Relaxed point defects in MgCaSeTe (P63mc)

Each is one defect in a periodic cell, named by the atoms that it adds and removes. Nearby atoms may have rearranged, and its site needn't be the most stable one. Unless it was free, the lattice is the bulk crystal's, which may come from another functional.

One interstitial Mg atom (Ca14Mg15Se14Te14, charge +2), loosely relaxed in r2SCAN+rVV10:
57
Lattice="-8.336 -7.2192 0 -10.42 3.6096 0 0 0 -13.7411" pbc="T T T"
Se -14.588 -3.615 -12.321
Se -10.427 -3.606 -12.321
Se -6.273 -3.621 -12.346
Se -12.516 -0.009 -12.32
Se -8.34 0.01 -12.346
Se -4.161 -0.013 -12.346
Se -0.006 -0.004 -12.256
Ca -10.477 -5.982 -10.661
Ca -16.619 -2.381 -10.66
Ca -8.325 -2.36 -10.691
Ca -4.222 -2.421 -10.695
Ca -10.429 1.135 -10.662
Ca -6.219 1.164 -10.694
Ca -12.508 -2.408 -10.643
Te -12.56 -4.799 -8.634
Te -8.338 -4.702 -8.639
Te -10.409 -1.26 -8.635
Te -2.193 -1.264 -8.646
Te -14.554 -1.169 -8.636
Te -6.255 -1.207 -8.614
Te -8.242 2.34 -8.645
Mg -10.425 3.6 -8.033
Mg -12.508 -2.406 -6.917
Mg -4.239 -2.421 -6.861
Mg -8.314 -2.338 -6.86
Mg -6.205 1.149 -6.861
Mg -10.721 -5.821 -6.789
Mg -16.367 -2.238 -6.786
Mg -10.432 0.84 -6.785
Se -10.419 3.609 -5.499
Se -14.556 -3.619 -5.425
Se -10.43 -3.571 -5.423
Se -6.242 -3.585 -5.409
Se -12.532 -0.023 -5.424
Se -8.322 -0.021 -5.408
Se -4.192 0.001 -5.411
Ca -12.5 -4.798 -3.667
Ca -8.343 -4.788 -3.708
Ca -14.578 -1.207 -3.665
Ca -10.432 -1.202 -3.664
Ca -6.249 -1.2 -3.659
Ca -2.098 -1.217 -3.707
Ca -8.313 2.406 -3.706
Te -10.406 -6.022 -1.741
Te -16.691 -2.403 -1.74
Te -12.503 -2.402 -1.714
Te -8.343 -2.406 -1.73
Te -4.16 -2.403 -1.726
Te -10.416 1.229 -1.741
Te -6.251 1.216 -1.727
Mg -12.497 -4.807 -0.061
Mg -14.592 -1.213 -0.061
Mg -10.431 -1.195 -0.061
Mg -6.255 -1.202 -0.082
Mg -8.354 -4.819 -0.049
Mg -2.069 -1.207 -0.047
Mg -8.34 2.425 -0.049

One interstitial Mg atom (Ca14Mg15Se14Te14, charge +1, atomic moments summing to 0.3 μB), loosely relaxed in r2SCAN+rVV10:
57
Lattice="-8.336 -7.2192 0 -10.42 3.6096 0 0 0 -13.7411" pbc="T T T"
Se -6.263 -3.628 -12.35
Se -14.595 -3.608 -12.325
Se -10.418 -3.617 -12.319
Se -12.505 0.004 -12.328
Se -8.345 0.018 -12.339
Se -4.149 -0.005 -12.343
Se -0.002 -0.001 -12.344
Ca -8.324 -2.369 -10.671
Ca -4.22 -2.425 -10.675
Ca -6.228 1.173 -10.671
Ca -10.417 -6.02 -10.614
Ca -16.694 -2.426 -10.612
Ca -12.512 -2.406 -10.646
Ca -10.443 1.208 -10.623
Te -12.562 -4.784 -8.651
Te -8.336 -4.663 -8.612
Te -2.218 -1.277 -8.612
Te -14.558 -1.188 -8.642
Te -10.418 -1.247 -8.645
Te -6.246 -1.21 -8.621
Te -8.227 2.301 -8.605
Mg -0.011 -0.001 -8.072
Mg -12.503 -2.405 -6.925
Mg -4.239 -2.426 -6.869
Mg -8.321 -2.327 -6.875
Mg -6.196 1.141 -6.872
Mg -10.719 -5.817 -6.818
Mg -16.372 -2.246 -6.8
Mg -10.425 0.851 -6.807
Se -10.408 3.606 -5.509
Se -14.556 -3.617 -5.423
Se -10.442 -3.571 -5.421
Se -6.242 -3.588 -5.409
Se -12.527 -0.03 -5.424
Se -8.327 -0.032 -5.404
Se -4.2 0.006 -5.409
Ca -12.502 -4.795 -3.666
Ca -8.343 -4.798 -3.721
Ca -14.57 -1.206 -3.667
Ca -10.432 -1.206 -3.662
Ca -6.247 -1.2 -3.66
Ca -2.086 -1.207 -3.726
Ca -8.317 2.405 -3.716
Te -10.41 -6.017 -1.753
Te -16.684 -2.402 -1.759
Te -10.417 1.227 -1.754
Te -12.502 -2.404 -1.712
Te -8.34 -2.412 -1.73
Te -4.154 -2.4 -1.735
Te -6.254 1.218 -1.729
Mg -6.253 -1.204 -0.06
Mg -2.072 -1.205 -0.05
Mg -12.499 -4.809 -0.041
Mg -8.348 -4.824 -0.045
Mg -14.595 -1.212 -0.047
Mg -10.427 -1.195 -0.043
Mg -8.34 2.427 -0.046

Se in place of one Ca atom (Ca13Mg14Se15Te14, charge +2), loosely relaxed in r2SCAN+rVV10:
56
Lattice="-8.336 -7.2192 0 -10.42 3.6096 0 0 0 -13.7411" pbc="T T T"
Mg -12.601 -4.702 -13.698
Mg -2.002 -1.314 -13.703
Mg -10.543 -1.217 -13.719
Mg -6.131 -1.176 -13.715
Mg -14.528 -1.075 -13.702
Mg -8.37 2.292 -13.718
Mg -8.335 -4.8 -13.554
Se -8.327 -0.091 -12.352
Se -14.682 -3.572 -12.347
Se -10.455 -3.613 -12.308
Se -6.235 -3.592 -12.304
Se -4.095 0.051 -12.348
Se -10.418 3.587 -12.315
Se -12.5 -0.007 -12.23
Ca -6.247 1.201 -10.568
Ca -10.411 -6.018 -10.537
Ca -16.686 -2.4 -10.538
Ca -12.54 -2.42 -10.529
Ca -8.339 -2.417 -10.539
Ca -4.157 -2.368 -10.529
Ca -10.395 1.173 -10.535
Te -12.504 -4.826 -8.571
Te -8.339 -4.816 -8.591
Te -10.428 -1.253 -8.563
Te -14.624 -1.181 -8.569
Te -6.261 -1.205 -8.573
Te -2.041 -1.196 -8.559
Te -8.344 2.406 -8.572
Mg -10.379 -5.991 -6.859
Mg -16.708 -2.365 -6.853
Mg -12.568 -2.399 -6.932
Mg -4.141 -2.361 -6.923
Mg -10.392 1.133 -6.93
Mg -6.256 1.199 -6.909
Mg -8.33 -2.462 -6.848
Se -12.502 -0.005 -5.453
Se -8.313 -7.113 -5.354
Se -14.593 -3.598 -5.437
Se -8.341 -0.015 -5.423
Se -4.157 -0.005 -5.431
Se -10.335 -3.667 -5.344
Se -6.329 -3.646 -5.35
Ca -12.532 -4.787 -3.788
Ca -14.581 -1.153 -3.779
Ca -10.454 -1.217 -3.772
Ca -6.218 -1.196 -3.767
Ca -2.047 -1.234 -3.792
Ca -8.323 2.373 -3.775
Se -8.354 -4.844 -3.358
Te -10.314 -5.96 -1.877
Te -16.776 -2.332 -1.862
Te -8.347 -2.52 -1.835
Te -12.578 -2.391 -1.72
Te -4.115 -2.339 -1.711
Te -10.379 1.156 -1.727
Te -6.225 1.209 -1.719

Se in place of one Ca atom (Ca13Mg14Se15Te14, charge -2), loosely relaxed in r2SCAN+rVV10:
56
Lattice="-8.336 -7.2192 0 -10.42 3.6096 0 0 0 -13.7411" pbc="T T T"
Mg -12.653 -4.68 -13.733
Mg -2.019 -1.434 -13.732
Se -14.557 -3.592 -12.256
Se -6.208 -3.605 -12.263
Se -12.486 -0.029 -12.285
Se -8.301 0.046 -12.293
Se -4.189 -0.025 -12.251
Se -10.411 -3.507 -12.184
Se -10.326 3.555 -12.188
Ca -10.394 -6.002 -10.602
Ca -8.306 -2.368 -10.572
Ca -4.152 -2.401 -10.56
Ca -10.378 1.21 -10.558
Ca -6.224 1.198 -10.573
Ca -16.638 -2.41 -10.546
Ca -12.476 -2.39 -10.534
Te -12.485 -4.827 -8.623
Te -8.314 -4.803 -8.618
Te -14.567 -1.193 -8.595
Te -10.38 -1.154 -8.627
Te -6.247 -1.198 -8.607
Te -2.088 -1.195 -8.621
Te -8.267 2.401 -8.622
Mg -12.5 -2.337 -6.925
Mg -10.397 1.183 -6.917
Mg -6.229 1.208 -6.9
Mg -10.358 -5.984 -6.85
Mg -16.694 -2.379 -6.845
Mg -8.296 -2.438 -6.847
Mg -4.176 -2.411 -6.849
Se -10.51 -3.449 -5.664
Se -10.338 3.45 -5.637
Se -6.191 -3.587 -5.476
Se -4.195 0.004 -5.465
Se -14.579 -3.585 -5.44
Se -12.488 0.032 -5.401
Se -8.287 -0.004 -5.417
Ca -12.408 -4.775 -3.79
Ca -1.997 -1.037 -3.75
Ca -8.35 2.491 -3.753
Ca -10.347 -1.274 -3.746
Ca -6.253 -1.262 -3.727
Ca -14.625 -1.178 -3.732
Se -9.739 -5.493 -3.336
Te -10.386 1.218 -1.758
Te -6.211 1.237 -1.781
Te -16.649 -2.392 -1.692
Te -12.454 -2.384 -1.737
Te -8.288 -2.4 -1.673
Te -4.128 -2.38 -1.741
Te -10.442 -6.045 -1.028
Mg -14.592 -1.225 -0.074
Mg -6.251 -1.157 -0.071
Mg -8.316 2.452 -0.054
Mg -8.151 -4.723 -0.049
Mg -10.319 -1.225 -0.038

Se in place of one Ca atom (Ca13Mg14Se15Te14, charge -4), loosely relaxed in r2SCAN+rVV10:
56
Lattice="-8.336 -7.2192 0 -10.42 3.6096 0 0 0 -13.7411" pbc="T T T"
Se -8.348 -7.207 -12.255
Se -14.581 -3.637 -12.274
Se -6.248 -3.627 -12.257
Se -12.506 0.005 -12.318
Se -8.315 0.02 -12.273
Se -4.198 0.006 -12.268
Se -10.397 -3.596 -12.248
Ca -12.531 -2.401 -10.601
Ca -4.144 -2.367 -10.587
Ca -10.408 1.19 -10.589
Ca -10.431 -5.977 -10.508
Ca -16.692 -2.437 -10.516
Ca -8.286 -2.4 -10.509
Ca -6.248 1.203 -10.549
Te -14.614 -1.15 -8.723
Te -10.444 -1.247 -8.722
Te -2.028 -1.188 -8.679
Te -12.533 -4.797 -8.628
Te -6.211 -1.174 -8.627
Te -8.321 2.369 -8.641
Te -8.331 -4.805 -8.502
Mg -12.817 -2.271 -6.982
Mg -3.947 -2.235 -6.961
Mg -10.353 0.862 -6.966
Mg -6.253 1.21 -6.94
Mg -10.137 -5.746 -6.37
Mg -8.314 -2.886 -6.235
Mg -17.119 -2.259 -6.248
Se -5.724 -3.354 -5.585
Se -10.998 -3.247 -5.612
Se -10.384 2.929 -5.599
Se -14.768 -3.608 -5.402
Se -8.253 -0.204 -5.407
Se -12.512 0.023 -5.378
Se -4.083 0.153 -5.408
Se -8.448 -4.862 -4.584
Ca -12.443 -4.744 -3.694
Ca -6.19 -1.268 -3.703
Ca -14.608 -1.207 -3.699
Ca -10.395 -1.242 -3.699
Ca -2.018 -1.106 -3.715
Ca -8.386 2.372 -3.698
Te -16.641 -2.423 -1.658
Te -12.481 -2.385 -1.671
Te -4.135 -2.404 -1.69
Te -10.43 1.207 -1.677
Te -6.238 1.203 -1.734
Te -10.459 -6.016 -1.616
Te -8.308 -2.363 -1.648
Mg -8.325 -4.804 -0.186
Mg -12.483 -4.841 -0.007
Mg -14.619 -1.238 -0.016
Mg -10.348 -1.207 -0.007
Mg -6.279 -1.206 -0.024
Mg -2.105 -1.147 -0.004
Mg -8.314 2.45 -0.028

Se in place of one Ca atom (Ca13Mg14Se15Te14, charge +1, atomic moments summing to 0.6 μB), loosely relaxed in r2SCAN+rVV10:
56
Lattice="-8.336 -7.2192 0 -10.42 3.6096 0 0 0 -13.7411" pbc="T T T"
Mg -12.614 -4.665 -13.686
Mg -2.014 -1.281 -13.724
Mg -10.47 -1.179 -13.74
Mg -14.499 -1.039 -13.68
Mg -8.376 2.303 -13.722
Mg -8.344 -4.67 -13.551
Se -14.67 -3.538 -12.351
Se -4.118 0.059 -12.371
Se -8.339 -7.178 -12.345
Se -10.473 -3.591 -12.277
Se -6.223 -3.577 -12.279
Se -12.479 0.021 -12.252
Se -8.334 0.008 -12.28
Ca -6.238 1.218 -10.574
Ca -10.421 -6.018 -10.549
Ca -16.679 -2.387 -10.539
Ca -12.527 -2.396 -10.518
Ca -8.342 -2.384 -10.534
Ca -4.163 -2.37 -10.53
Ca -10.408 1.226 -10.531
Te -12.502 -4.832 -8.594
Te -8.341 -4.812 -8.601
Te -14.596 -1.205 -8.58
Te -10.415 -1.21 -8.58
Te -6.263 -1.2 -8.592
Te -2.093 -1.204 -8.588
Te -8.32 2.408 -8.608
Mg -10.377 -6.013 -6.859
Mg -16.713 -2.384 -6.862
Mg -12.473 -2.444 -6.892
Mg -4.207 -2.428 -6.889
Mg -10.407 1.17 -6.924
Mg -6.25 1.184 -6.917
Mg -8.333 -2.484 -6.829
Se -14.607 -3.615 -5.452
Se -10.4 3.485 -5.538
Se -10.42 -3.641 -5.413
Se -6.258 -3.633 -5.412
Se -8.321 -0.056 -5.432
Se -12.484 -0.041 -5.449
Se -4.173 -0.015 -5.427
Ca -12.524 -4.776 -3.813
Ca -14.583 -1.158 -3.809
Ca -2.044 -1.243 -3.833
Ca -8.34 2.355 -3.821
Ca -10.408 -1.264 -3.748
Ca -6.255 -1.247 -3.741
Se -8.336 -5.136 -3.124
Te -10.396 -6.008 -1.821
Te -16.697 -2.404 -1.816
Te -10.396 1.207 -1.751
Te -12.577 -2.373 -1.722
Te -4.126 -2.356 -1.722
Te -6.212 1.239 -1.736
Te -8.344 -2.351 -1.63
Mg -6.207 -1.154 -0.013

Se in place of one Ca atom (Ca13Mg14Se15Te14, charge -1, atomic moments summing to 0.6 μB), loosely relaxed in r2SCAN+rVV10:
56
Lattice="-8.336 -7.2192 0 -10.42 3.6096 0 0 0 -13.7411" pbc="T T T"
Mg -12.655 -4.67 -13.723
Mg -2.027 -1.404 -13.709
Se -6.213 -3.591 -12.254
Se -12.483 -0.031 -12.279
Se -8.31 0.04 -12.288
Se -4.15 0.016 -12.308
Se -14.573 -3.592 -12.244
Se -10.417 -3.552 -12.226
Se -10.372 3.569 -12.221
Ca -10.397 -6.002 -10.588
Ca -8.319 -2.374 -10.57
Ca -4.147 -2.386 -10.571
Ca -10.384 1.206 -10.553
Ca -6.234 1.201 -10.572
Ca -16.659 -2.407 -10.549
Ca -12.477 -2.398 -10.541
Te -12.497 -4.824 -8.606
Te -8.317 -4.799 -8.602
Te -14.568 -1.193 -8.605
Te -10.389 -1.187 -8.589
Te -6.242 -1.193 -8.611
Te -2.087 -1.201 -8.604
Te -8.302 2.417 -8.583
Mg -10.392 -5.992 -6.89
Mg -12.536 -2.364 -6.903
Mg -4.189 -2.417 -6.86
Mg -10.416 1.153 -6.904
Mg -6.239 1.209 -6.888
Mg -8.267 -2.432 -6.839
Mg -16.659 -2.343 -6.846
Se -10.488 -3.469 -5.6
Se -10.338 3.49 -5.603
Se -6.184 -3.582 -5.47
Se -4.19 0.006 -5.451
Se -14.556 -3.596 -5.42
Se -12.491 0.021 -5.403
Se -8.293 0.01 -5.409
Ca -12.391 -4.811 -3.758
Ca -2.051 -1.126 -3.759
Ca -6.262 -1.262 -3.716
Ca -14.629 -1.184 -3.716
Ca -10.356 -1.229 -3.728
Ca -8.322 2.487 -3.726
Se -9.538 -5.533 -3.514
Te -6.206 1.232 -1.759
Te -16.651 -2.383 -1.681
Te -12.459 -2.384 -1.74
Te -8.315 -2.404 -1.695
Te -4.127 -2.377 -1.722
Te -10.394 1.238 -1.747
Te -10.388 -6.001 -1.219
Mg -14.594 -1.222 -0.055
Mg -6.27 -1.171 -0.071
Mg -8.155 -4.706 -0.024
Mg -10.33 -1.218 -0.043
Mg -8.315 2.462 -0.047

Se in place of one Ca atom (Ca13Mg14Se15Te14, charge -3, atomic moments summing to 0.6 μB), relaxed in r2SCAN+rVV10:
56
Lattice="-8.336 -7.2192 0 -10.42 3.6096 0 0 0 -13.7411" pbc="T T T"
Mg -12.496 -4.788 -13.701
Mg -2.11 -1.194 -13.695
Se -6.238 -3.626 -12.26
Se -12.517 0.016 -12.263
Se -8.313 0.021 -12.261
Se -18.724 -3.604 -12.211
Se -14.555 -3.618 -12.241
Se -10.425 -3.561 -12.205
Se -4.217 -0.048 -12.175
Ca -10.418 -6.003 -10.567
Ca -12.507 -2.382 -10.558
Ca -8.313 -2.413 -10.557
Ca -10.395 1.229 -10.577
Ca -16.676 -2.42 -10.541
Ca -4.186 -2.404 -10.524
Ca -6.241 1.181 -10.536
Te -10.415 -1.181 -8.676
Te -12.51 -4.794 -8.574
Te -14.623 -1.194 -8.594
Te -6.284 -1.217 -8.565
Te -2.083 -1.211 -8.564
Te -8.287 2.386 -8.623
Te -8.339 -4.823 -8.544
Mg -10.508 -6.034 -6.937
Mg -12.646 -2.231 -6.888
Mg -10.388 0.996 -6.903
Mg -4.221 -2.376 -6.786
Mg -6.271 1.212 -6.826
Mg -8.317 -2.5 -6.719
Mg -16.713 -2.446 -6.74
Se -6.165 -3.635 -5.451
Se -10.664 -2.987 -5.549
Se -10.008 3.072 -5.523
Se -14.504 -3.606 -5.375
Se -8.233 -0.087 -5.386
Se -4.316 -0.006 -5.413
Se -12.573 0.164 -5.359
Se -9.416 -5.454 -4.75
Ca -12.124 -4.787 -3.761
Ca -1.917 -0.87 -3.763
Ca -6.253 -1.319 -3.677
Ca -14.598 -1.191 -3.692
Ca -10.401 -1.028 -3.623
Ca -8.152 2.369 -3.619
Te -16.645 -2.401 -1.701
Te -12.463 -2.379 -1.685
Te -8.341 -2.403 -1.685
Te -4.104 -2.385 -1.713
Te -6.135 1.188 -1.694
Te -10.39 1.303 -1.642
Te -10.462 -6.026 -1.398
Mg -8.285 -4.807 -0.16
Mg -14.599 -1.212 -0.064
Mg -6.261 -1.227 -0.051
Mg -10.354 -1.179 -0.027
Mg -8.248 2.448 -0.037

Se in place of one Mg atom (Ca14Mg13Se15Te14, charge +2), loosely relaxed in r2SCAN+rVV10:
56
Lattice="-8.336 -7.2192 0 -10.42 3.6096 0 0 0 -13.7411" pbc="T T T"
Mg -14.548 -1.121 -13.651
Mg -12.575 -4.749 -13.638
Mg -2.04 -1.291 -13.631
Mg -10.516 -1.204 -13.636
Mg -6.166 -1.169 -13.638
Mg -8.349 2.309 -13.628
Se -14.626 -3.613 -12.264
Se -10.501 -3.579 -12.287
Se -6.188 -3.572 -12.295
Se -8.321 -0.034 -12.252
Se -4.153 0.019 -12.263
Se -10.421 3.502 -12.273
Se -12.512 -0.01 -12.231
Ca -10.393 -6.004 -10.573
Ca -16.705 -2.395 -10.577
Ca -8.333 -2.444 -10.573
Ca -12.55 -2.411 -10.514
Ca -4.152 -2.375 -10.515
Ca -10.399 1.165 -10.513
Ca -6.248 1.202 -10.527
Te -12.506 -4.82 -8.556
Te -8.337 -4.818 -8.565
Te -14.614 -1.197 -8.573
Te -10.417 -1.232 -8.572
Te -6.258 -1.203 -8.559
Te -2.066 -1.194 -8.569
Te -8.33 2.407 -8.56
Mg -10.424 -6.024 -6.914
Mg -16.666 -2.409 -6.915
Mg -12.527 -2.404 -6.932
Mg -8.337 -2.398 -6.918
Mg -4.156 -2.384 -6.929
Mg -10.402 1.185 -6.927
Mg -6.254 1.205 -6.9
Se -12.505 0.004 -5.451
Se -18.741 -3.613 -5.407
Se -14.632 -3.576 -5.386
Se -10.434 -3.611 -5.41
Se -6.252 -3.588 -5.408
Se -8.339 -0.046 -5.391
Se -4.119 0.025 -5.381
Ca -8.334 -4.799 -3.868
Ca -12.553 -4.747 -3.766
Ca -2.019 -1.255 -3.76
Ca -10.494 -1.22 -3.767
Ca -6.177 -1.181 -3.756
Ca -14.567 -1.115 -3.765
Ca -8.352 2.339 -3.757
Te -16.673 -2.387 -1.654
Te -12.589 -2.394 -1.71
Te -4.12 -2.329 -1.706
Te -10.365 1.141 -1.699
Te -6.236 1.217 -1.709
Te -10.419 -6.021 -1.648
Te -8.353 -2.349 -1.639
Se -8.347 -4.805 -0.456

Se in place of one Mg atom (Ca14Mg13Se15Te14, charge -2), loosely relaxed in r2SCAN+rVV10:
56
Lattice="-8.336 -7.2192 0 -10.42 3.6096 0 0 0 -13.7411" pbc="T T T"
Mg -6.177 -1.379 -13.713
Mg -14.659 -1.228 -13.705
Mg -2.015 -1.051 -13.729
Mg -8.364 2.292 -13.672
Mg -10.677 -1.259 -13.559
Se -14.591 -3.64 -12.231
Se -10.542 -3.556 -12.21
Se -12.529 -0.017 -12.197
Se -8.321 -0.017 -12.159
Se -4.134 -0.002 -12.236
Se -10.408 3.45 -12.202
Se -6.093 -3.562 -12.114
Ca -10.361 -6.009 -10.636
Ca -8.34 -2.482 -10.627
Ca -16.714 -2.414 -10.633
Ca -6.233 1.184 -10.556
Ca -12.558 -2.43 -10.515
Ca -4.115 -2.382 -10.498
Ca -10.415 1.146 -10.514
Te -12.501 -4.868 -8.559
Te -8.345 -4.848 -8.567
Te -6.285 -1.231 -8.569
Te -8.322 2.393 -8.564
Te -10.439 -1.258 -8.525
Te -14.626 -1.236 -8.549
Te -2.076 -1.209 -8.53
Mg -10.441 -6.049 -6.869
Mg -12.571 -2.464 -6.887
Mg -16.681 -2.45 -6.87
Mg -8.347 -2.45 -6.866
Mg -4.236 -2.409 -6.869
Mg -10.403 1.175 -6.89
Mg -6.268 1.158 -6.864
Se -14.596 -3.652 -5.395
Se -10.453 -3.659 -5.397
Se -6.293 -3.659 -5.439
Se -8.352 -0.063 -5.426
Se -12.637 0.017 -5.437
Se -4.252 -0.047 -5.378
Se -10.411 3.53 -5.42
Ca -10.632 -1.169 -3.852
Ca -8.368 -4.952 -3.696
Ca -2.129 -1.156 -3.675
Ca -8.295 2.265 -3.666
Ca -12.529 -4.859 -3.63
Ca -14.678 -1.227 -3.627
Ca -6.293 -1.387 -3.521
Te -10.427 -5.975 -1.73
Te -16.501 -2.701 -1.712
Te -12.539 -2.382 -1.717
Te -8.702 -1.533 -1.694
Te -10.495 1.272 -1.727
Se -7.323 -3.66 -1.576
Te -4.003 -2.419 -1.62
Te -6.152 1.146 -1.599
Mg -12.426 -4.783 -0.008

Se in place of one Mg atom (Ca14Mg13Se15Te14, charge -4), relaxed in r2SCAN+rVV10:
56
Lattice="-8.336 -7.2192 0 -10.42 3.6096 0 0 0 -13.7411" pbc="T T T"
Se -8.358 -4.776 -12.625
Se -14.725 -3.636 -12.319
Se -8.253 -0.119 -12.317
Se -12.489 0.01 -12.306
Se -4.125 0.11 -12.317
Se -11.03 -3.253 -12.192
Se -5.643 -3.307 -12.172
Se -10.428 2.952 -12.202
Ca -16.925 -2.294 -10.951
Ca -10.221 -5.851 -10.941
Ca -8.319 -2.661 -10.897
Ca -6.249 1.202 -10.637
Ca -12.831 -2.295 -10.474
Ca -3.918 -2.189 -10.471
Ca -10.346 0.896 -10.49
Te -12.495 -4.831 -8.626
Te -6.267 -1.204 -8.622
Te -8.316 2.427 -8.631
Te -8.344 -4.819 -8.544
Te -10.431 -1.322 -8.503
Te -14.705 -1.125 -8.485
Te -1.957 -1.143 -8.499
Mg -6.251 1.206 -6.975
Mg -10.406 -5.953 -6.915
Mg -8.296 -2.453 -6.919
Mg -16.737 -2.421 -6.918
Mg -12.568 -2.422 -6.901
Mg -4.145 -2.335 -6.895
Mg -10.357 1.164 -6.902
Se -18.713 -3.597 -5.381
Se -14.575 -3.638 -5.443
Se -10.428 -3.643 -5.386
Se -6.289 -3.585 -5.382
Se -12.505 0.006 -5.406
Se -8.319 0.023 -5.442
Se -4.189 0.007 -5.442
Ca -12.497 -4.847 -3.674
Ca -14.618 -1.219 -3.724
Ca -10.389 -1.217 -3.72
Ca -6.279 -1.188 -3.679
Ca -2.08 -1.164 -3.712
Ca -8.301 2.428 -3.672
Ca -8.337 -4.816 -3.545
Te -12.529 -2.376 -1.801
Te -4.137 -2.398 -1.796
Te -8.34 -2.345 -1.755
Te -10.424 1.176 -1.797
Te -10.474 -6.045 -1.75
Te -16.618 -2.428 -1.747
Te -6.246 1.2 -1.702
Mg -12.493 -4.732 -0.013
Mg -6.204 -1.298 -0.005
Mg -14.583 -1.174 -0.008
Mg -10.438 -1.234 -0.007
Mg -2.054 -1.216 -0.006
Mg -8.414 2.388 -0.016

Se in place of one Mg atom (Ca14Mg13Se15Te14, charge +1, atomic moments summing to 0.6 μB), relaxed in r2SCAN+rVV10:
56
Lattice="-8.336 -7.2192 0 -10.42 3.6096 0 0 0 -13.7411" pbc="T T T"
Mg -12.556 -4.71 -13.598
Mg -2.031 -1.285 -13.601
Mg -10.522 -1.227 -13.609
Mg -6.155 -1.208 -13.605
Mg -14.557 -1.107 -13.614
Mg -8.381 2.31 -13.585
Se -14.628 -3.616 -12.238
Se -10.558 -3.541 -12.231
Se -6.127 -3.541 -12.239
Se -12.507 -0.007 -12.219
Se -8.311 -0.034 -12.237
Se -4.15 0.024 -12.239
Se -10.426 3.45 -12.228
Ca -10.371 -5.991 -10.607
Ca -8.335 -2.468 -10.608
Ca -16.727 -2.379 -10.608
Ca -12.553 -2.406 -10.497
Ca -4.147 -2.371 -10.503
Ca -10.396 1.159 -10.501
Ca -6.246 1.2 -10.517
Te -12.496 -4.828 -8.551
Te -8.339 -4.817 -8.555
Te -14.62 -1.192 -8.553
Te -10.418 -1.233 -8.553
Te -6.266 -1.206 -8.555
Te -2.061 -1.191 -8.555
Te -8.329 2.417 -8.557
Mg -10.424 -6.026 -6.912
Mg -16.669 -2.409 -6.911
Mg -12.534 -2.409 -6.929
Mg -8.335 -2.397 -6.915
Mg -4.16 -2.373 -6.923
Mg -10.396 1.185 -6.926
Mg -6.253 1.205 -6.908
Se -18.739 -3.613 -5.394
Se -14.619 -3.588 -5.402
Se -10.432 -3.607 -5.408
Se -6.255 -3.587 -5.396
Se -12.509 0.006 -5.448
Se -8.336 -0.027 -5.405
Se -4.14 0.018 -5.398
Ca -8.339 -4.795 -3.854
Ca -12.551 -4.754 -3.765
Ca -2.046 -1.251 -3.754
Ca -10.485 -1.198 -3.763
Ca -14.562 -1.139 -3.761
Ca -8.335 2.336 -3.75
Ca -6.19 -1.171 -3.74
Te -10.582 -6.095 -1.669
Te -16.516 -2.509 -1.661
Te -12.566 -2.388 -1.712
Te -4.139 -2.363 -1.702
Te -8.36 -2.178 -1.661
Te -10.378 1.174 -1.698
Te -6.21 1.214 -1.689
Se -8.333 -4.837 -0.948

Se in place of one Mg atom (Ca14Mg13Se15Te14, charge -1, atomic moments summing to 0.6 μB), loosely relaxed in r2SCAN+rVV10:
56
Lattice="-8.336 -7.2192 0 -10.42 3.6096 0 0 0 -13.7411" pbc="T T T"
Mg -12.425 -4.8 -13.728
Mg -14.613 -1.206 -13.652
Mg -2.004 -1.061 -13.703
Mg -6.157 -1.289 -13.617
Mg -8.401 2.285 -13.612
Mg -10.664 -1.256 -13.511
Se -14.599 -3.641 -12.24
Se -10.545 -3.559 -12.203
Se -12.535 -0.006 -12.19
Se -8.331 -0.029 -12.165
Se -4.139 0.018 -12.236
Se -10.414 3.45 -12.203
Se -6.102 -3.548 -12.128
Ca -10.366 -6.002 -10.619
Ca -8.347 -2.491 -10.61
Ca -16.716 -2.407 -10.626
Ca -12.564 -2.435 -10.508
Ca -4.129 -2.375 -10.487
Ca -10.422 1.152 -10.496
Ca -6.243 1.197 -10.538
Te -12.506 -4.861 -8.555
Te -8.347 -4.85 -8.565
Te -14.629 -1.229 -8.553
Te -6.292 -1.224 -8.567
Te -8.331 2.396 -8.557
Te -10.448 -1.258 -8.523
Te -2.086 -1.203 -8.531
Mg -10.446 -6.041 -6.885
Mg -12.586 -2.462 -6.897
Mg -8.351 -2.454 -6.89
Mg -16.676 -2.446 -6.885
Mg -4.233 -2.406 -6.883
Mg -10.416 1.176 -6.906
Mg -6.267 1.17 -6.874
Se -10.463 -3.661 -5.405
Se -6.294 -3.657 -5.448
Se -14.602 -3.647 -5.382
Se -8.356 -0.067 -5.422
Se -12.633 0.022 -5.437
Se -4.243 -0.041 -5.379
Se -10.417 3.541 -5.417
Ca -10.626 -1.185 -3.882
Ca -8.392 -4.92 -3.746
Ca -2.116 -1.161 -3.686
Ca -8.333 2.271 -3.715
Ca -12.528 -4.866 -3.64
Ca -6.276 -1.343 -3.608
Ca -14.662 -1.207 -3.649
Te -10.4 -5.98 -1.726
Te -16.508 -2.698 -1.681
Te -12.547 -2.411 -1.712
Te -8.707 -1.717 -1.694
Te -10.472 1.174 -1.719
Se -7.108 -3.686 -1.636
Te -4.021 -2.384 -1.611
Te -6.24 1.168 -1.625
